Relaxed structures from a DFT study of the etch step (*N)3SiF + HF(g) → (*N)2SiF2 + *NH (HF breaking the Si-N back bond) on amorphous Si3N4 with 4.3 NH2 and 4.3 NH per nm²

They can include metastable forms, forms that only their symmetry keeps from distorting, and reference structures, such as a clean host or a free molecule. Many lattices were held, and may come from another functional. Learned potentials proposed many of the starting structures, and made any amorphous part.

A slab (2 F, 27 H, 45 N and 31 Si atoms), relaxed in r2SCAN+rVV10 with the first 39 atoms held:
105
Lattice="10.7284 0 0 0.5929 10.8538 0 0 0 22.5" pbc="T T F"
H 2.188 4.547 6
H 5.754 2.33 6.18
H 10.494 4.261 6.169
H 3.997 7.335 6.398
H 6.981 8.052 6.418
H 3.483 2.948 6.589
H 6.258 10.457 6.727
H 5.228 4.859 6.786
Si 1.007 4.577 6.898
H 1.956 8.568 7.009
H 10.335 1.802 7.179
N 3.734 6.919 7.282
Si 5.192 1.868 7.478
N 3.711 2.662 7.536
N 8.811 6.255 7.483
H 2.967 10.382 7.474
N 5.474 0.144 7.553
H 8.732 0.884 7.606
H 11.187 8.916 7.608
N 0.959 6.191 7.706
Si 7.428 7.49 7.714
N 8.138 0.096 7.828
Si 4.791 5.75 7.882
Si 2.231 7.385 7.867
N 10.335 8.554 8.019
N 1.193 3.546 8.275
Si 10.277 6.88 8.401
N 3.258 10.443 8.433
Si 10.619 2.415 8.501
N 6.178 6.616 8.522
Si 6.697 0.455 8.707
N 6.376 2.136 8.839
Si 2.889 3.427 8.774
Si 9.291 9.658 8.783
Si 8.696 4.95 8.914
N 7.897 8.588 8.904
N 9.094 3.269 8.985
N 3.942 4.813 9.137
N 2.371 7.853 9.543
Si 2.253 0.799 9.624
N 0.53 1.121 9.553
Si 3.503 9.273 9.63
Si 7.505 3.022 9.842
N 9.821 5.942 9.784
N 7.271 4.735 9.882
N 3.039 2.283 10.027
N 4.988 8.618 9.992
Si 6.649 8.921 10.044
Si 6.453 6.202 10.213
N 7.107 10.533 10.343
N 9.651 10.489 10.319
Si 3.983 5.079 10.813
N 3.435 10.563 10.807
Si 10.529 0.245 10.9
Si 1.935 7.191 11.086
N 7.055 7.59 11.094
N 5.045 6.276 11.249
N 7.804 2.444 11.446
Si 10.091 5.689 11.45
N 2.405 5.476 11.485
Si 8.427 10.333 11.52
N 4.618 3.765 11.607
Si 4.73 7.944 11.611
N 0.98 9.653 11.617
Si 3.609 2.438 11.671
N 11.105 7.056 11.737
N 10.634 4.085 11.822
N 3.057 8.01 12.14
N 4.732 1.26 12.243
N 10.478 1.31 12.272
Si 9.483 2.772 12.272
Si 4.383 10.692 12.274
H 2.842 5.819 12.372
Si 10.632 8.563 12.436
N 8.959 8.856 12.392
Si 6.448 1.777 12.538
H 5.058 4 12.494
N 8.748 5.987 12.478
Si 7.945 7.476 12.536
N 5.293 9.27 12.577
N 2.203 2.624 12.683
Si 1.494 4.219 12.792
N 7.375 0.385 12.899
Si 2.146 9.343 12.872
H 8.637 5.317 13.234
Si 1.245 1.319 13.276
N 2.959 10.782 13.335
H 5.791 9.102 13.446
F 2.846 4.803 13.711
H 7.847 10.676 13.729
N 6.191 2.877 13.817
N 8.998 3.175 13.887
N 0.864 8.76 13.885
N 7.044 7.577 14.017
F 0.635 4.687 14.108
H 6.935 3.458 14.176
H 6.429 6.8 14.235
H 8.581 2.388 14.375
H 5.366 2.82 14.394
H 9.808 3.467 14.428
H 0.973 8.036 14.583
H 7.61 7.773 14.833
N 0.692 1.661 14.861
H 10.655 1.081 15.18
H 1.41 1.684 15.574

A slab (2 F, 27 H, 45 N and 31 Si atoms), relaxed in r2SCAN+rVV10 with the first 39 atoms held:
105
Lattice="10.7284 0 0 0.5929 10.8538 0 0 0 22.5" pbc="T T F"
H 2.188 4.547 6
H 5.754 2.33 6.18
H 10.494 4.261 6.169
H 3.997 7.335 6.398
H 6.981 8.052 6.418
H 3.483 2.948 6.589
H 6.258 10.457 6.727
H 5.228 4.859 6.786
Si 1.007 4.577 6.898
H 1.956 8.568 7.009
H 10.335 1.802 7.179
N 3.734 6.919 7.282
Si 5.192 1.868 7.478
N 3.711 2.662 7.536
N 8.811 6.255 7.483
H 2.967 10.382 7.474
N 5.474 0.144 7.553
H 8.732 0.884 7.606
H 11.187 8.916 7.608
N 0.959 6.191 7.706
Si 7.428 7.49 7.714
N 8.138 0.096 7.828
Si 4.791 5.75 7.882
Si 2.231 7.385 7.867
N 10.335 8.554 8.019
N 1.193 3.546 8.275
Si 10.277 6.88 8.401
N 3.258 10.443 8.433
Si 10.619 2.415 8.501
N 6.178 6.616 8.522
Si 6.697 0.455 8.707
N 6.376 2.136 8.839
Si 2.889 3.427 8.774
Si 9.291 9.658 8.783
Si 8.696 4.95 8.914
N 7.897 8.588 8.904
N 9.094 3.269 8.985
N 3.942 4.813 9.137
N 2.371 7.853 9.543
Si 2.228 0.795 9.625
N 0.501 1.107 9.558
Si 3.476 9.264 9.624
Si 7.496 3.022 9.832
N 9.838 5.898 9.802
N 7.272 4.732 9.888
N 4.967 8.619 9.989
Si 6.629 8.918 10.032
N 2.96 2.3 10.071
Si 6.442 6.198 10.212
N 7.079 10.535 10.336
N 9.622 10.48 10.331
Si 3.887 5.141 10.8
N 3.381 10.548 10.806
Si 10.5 0.232 10.908
N 2.255 5.492 11.03
Si 1.904 7.161 11.041
N 7.055 7.593 11.077
N 5.05 6.26 11.245
N 7.71 2.43 11.455
Si 10.063 5.703 11.496
Si 8.386 10.34 11.527
Si 4.697 7.92 11.596
N 11.071 7.068 11.747
N 0.948 9.651 11.656
Si 3.431 2.471 11.751
N 4.298 3.879 11.805
H 2.163 5.37 12.031
N 10.429 4.078 12.131
N 3.032 7.952 12.13
N 4.613 1.289 12.233
N 10.397 1.282 12.288
Si 4.335 10.672 12.25
Si 9.296 2.651 12.361
N 8.923 8.884 12.431
Si 6.316 1.764 12.534
N 8.712 6.033 12.507
Si 7.894 7.514 12.545
Si 10.597 8.558 12.463
N 5.277 9.266 12.543
H 4.941 4.036 12.575
N 7.268 0.387 12.899
N 2.063 2.53 12.883
Si 2.133 9.25 12.87
Si 1.038 3.857 13.202
H 8.52 5.346 13.223
Si 1.153 1.107 13.385
N 2.949 10.678 13.351
H 5.683 9.09 13.458
F 1.845 5.186 13.609
H 7.715 10.654 13.71
N 6.03 2.882 13.8
N 0.854 8.692 13.909
N 8.763 2.881 13.992
N 6.979 7.586 14.021
H 6.372 6.797 14.22
H 6.81 3.335 14.252
H 8.371 2.045 14.409
H 5.218 2.741 14.383
H 0.975 7.901 14.529
H 9.432 3.295 14.623
F 0.485 3.627 14.696
H 7.538 7.777 14.844
N 0.635 1.004 15.003
H 10.489 1.41 15.295
H 0.745 0.074 15.384

A slab (2 F, 27 H, 45 N and 31 Si atoms), relaxed in r2SCAN+rVV10 with the first 39 atoms held:
105
Lattice="10.7284 0 0 0.5929 10.8538 0 0 0 22.5" pbc="T T F"
H 2.188 4.547 6
H 5.754 2.33 6.18
H 10.494 4.261 6.169
H 3.997 7.335 6.398
H 6.981 8.052 6.418
H 3.483 2.948 6.589
H 6.258 10.457 6.727
H 5.228 4.859 6.786
Si 1.007 4.577 6.898
H 1.956 8.568 7.009
H 10.335 1.802 7.179
N 3.734 6.919 7.282
Si 5.192 1.868 7.478
N 3.711 2.662 7.536
N 8.811 6.255 7.483
H 2.967 10.382 7.474
N 5.474 0.144 7.553
H 8.732 0.884 7.606
H 11.187 8.916 7.608
N 0.959 6.191 7.706
Si 7.428 7.49 7.714
N 8.138 0.096 7.828
Si 4.791 5.75 7.882
Si 2.231 7.385 7.867
N 10.335 8.554 8.019
N 1.193 3.546 8.275
Si 10.277 6.88 8.401
N 3.258 10.443 8.433
Si 10.619 2.415 8.501
N 6.178 6.616 8.522
Si 6.697 0.455 8.707
N 6.376 2.136 8.839
Si 2.889 3.427 8.774
Si 9.291 9.658 8.783
Si 8.696 4.95 8.914
N 7.897 8.588 8.904
N 9.094 3.269 8.985
N 3.942 4.813 9.137
N 2.371 7.853 9.543
Si 2.26 0.792 9.62
N 0.54 1.14 9.562
Si 3.484 9.262 9.623
Si 7.494 3.029 9.842
N 9.796 5.965 9.786
N 7.275 4.744 9.894
N 3.074 2.261 10.001
N 4.981 8.635 9.974
Si 6.637 8.932 10.028
Si 6.419 6.199 10.214
N 7.103 10.538 10.34
N 9.645 10.526 10.311
Si 3.923 5.087 10.82
N 3.422 10.549 10.809
Si 10.524 0.271 10.898
Si 1.965 7.066 11.1
N 6.976 7.617 11.127
N 5.002 6.282 11.224
N 2.303 5.342 11.286
N 7.781 2.457 11.46
Si 10.026 5.756 11.451
Si 8.427 10.336 11.508
Si 3.657 2.452 11.624
N 4.646 3.789 11.594
Si 4.761 7.95 11.59
N 0.969 9.68 11.6
N 11.111 7.056 11.737
N 10.51 4.116 11.82
N 4.733 1.268 12.243
N 3.054 7.972 12.164
N 10.481 1.359 12.268
Si 9.418 2.769 12.286
Si 1.433 4.244 12.342
N 8.964 8.853 12.346
Si 4.367 10.709 12.269
Si 10.642 8.568 12.413
H 5.081 4.034 12.479
N 8.716 6.04 12.509
Si 6.443 1.769 12.551
N 2.224 2.72 12.584
Si 7.902 7.521 12.559
N 5.247 9.286 12.593
Si 2.135 9.379 12.84
N 7.376 0.378 12.893
Si 1.264 1.419 13.239
H 8.559 5.327 13.217
N 2.928 10.845 13.309
H 5.821 9.159 13.422
H 3.524 7.067 13.513
H 7.872 10.671 13.729
N 6.193 2.845 13.85
F 1.389 4.943 13.788
N 8.994 3.224 13.905
N 0.867 8.785 13.865
N 7.013 7.669 14.03
H 6.884 3.505 14.171
F 4.026 6.635 14.228
H 6.178 7.109 14.182
H 8.527 2.486 14.424
H 5.346 2.816 14.394
H 9.852 3.423 14.418
H 0.995 8.052 14.553
N 0.773 1.888 14.816
H 7.575 7.663 14.872
H 0.146 1.242 15.282
H 1.535 2.115 15.444

A slab (2 F, 27 H, 45 N and 31 Si atoms), relaxed in r2SCAN+rVV10 with the first 39 atoms held:
105
Lattice="10.7284 0 0 0.5929 10.8538 0 0 0 22.5" pbc="T T F"
H 2.188 4.547 6
H 5.754 2.33 6.18
H 10.494 4.261 6.169
H 3.997 7.335 6.398
H 6.981 8.052 6.418
H 3.483 2.948 6.589
H 6.258 10.457 6.727
H 5.228 4.859 6.786
Si 1.007 4.577 6.898
H 1.956 8.568 7.009
H 10.335 1.802 7.179
N 3.734 6.919 7.282
Si 5.192 1.868 7.478
N 3.711 2.662 7.536
N 8.811 6.255 7.483
H 2.967 10.382 7.474
N 5.474 0.144 7.553
H 8.732 0.884 7.606
H 11.187 8.916 7.608
N 0.959 6.191 7.706
Si 7.428 7.49 7.714
N 8.138 0.096 7.828
Si 4.791 5.75 7.882
Si 2.231 7.385 7.867
N 10.335 8.554 8.019
N 1.193 3.546 8.275
Si 10.277 6.88 8.401
N 3.258 10.443 8.433
Si 10.619 2.415 8.501
N 6.178 6.616 8.522
Si 6.697 0.455 8.707
N 6.376 2.136 8.839
Si 2.889 3.427 8.774
Si 9.291 9.658 8.783
Si 8.696 4.95 8.914
N 7.897 8.588 8.904
N 9.094 3.269 8.985
N 3.942 4.813 9.137
N 2.371 7.853 9.543
Si 2.262 0.793 9.617
N 0.541 1.139 9.56
Si 3.486 9.261 9.63
Si 7.495 3.03 9.838
N 9.805 5.959 9.786
N 7.272 4.741 9.888
N 3.072 2.263 10
N 4.98 8.625 9.995
Si 6.638 8.92 10.038
Si 6.427 6.203 10.218
N 7.101 10.533 10.342
N 9.644 10.528 10.312
Si 3.931 5.097 10.822
N 3.432 10.56 10.805
Si 10.527 0.265 10.895
Si 1.96 7.081 11.11
N 7.032 7.596 11.1
N 5.013 6.287 11.249
N 2.306 5.348 11.289
Si 10.021 5.758 11.45
N 7.787 2.459 11.458
Si 8.426 10.338 11.508
Si 3.666 2.45 11.616
N 4.647 3.79 11.586
Si 4.702 7.949 11.615
N 0.969 9.679 11.598
N 10.514 4.121 11.84
N 11.105 7.054 11.764
N 3.035 8 12.143
N 4.741 1.269 12.243
N 10.491 1.36 12.263
Si 9.421 2.761 12.29
Si 1.442 4.232 12.311
Si 4.377 10.705 12.264
Si 10.638 8.582 12.429
N 8.961 8.863 12.362
Si 6.451 1.773 12.545
H 5.116 4.006 12.463
N 8.689 6.007 12.485
Si 7.917 7.512 12.543
N 2.233 2.719 12.583
N 5.262 9.279 12.59
Si 2.138 9.373 12.844
N 7.386 0.388 12.898
Si 1.273 1.41 13.233
H 8.645 5.379 13.282
N 2.94 10.842 13.307
H 5.786 9.125 13.448
H 7.862 10.667 13.722
N 6.192 2.886 13.818
F 1.422 4.931 13.797
N 9.003 3.18 13.92
N 0.855 8.83 13.874
N 7.053 7.654 14.042
H 6.94 3.461 14.179
H 6.389 6.914 14.248
H 8.559 2.411 14.415
H 5.418 2.752 14.45
H 9.859 3.371 14.44
H 11.034 5.783 14.645
H 0.917 8.148 14.618
N 0.787 1.875 14.817
H 7.677 7.738 14.838
F 10.418 6.267 15.169
H 0.136 1.233 15.257
H 1.56 2.029 15.454
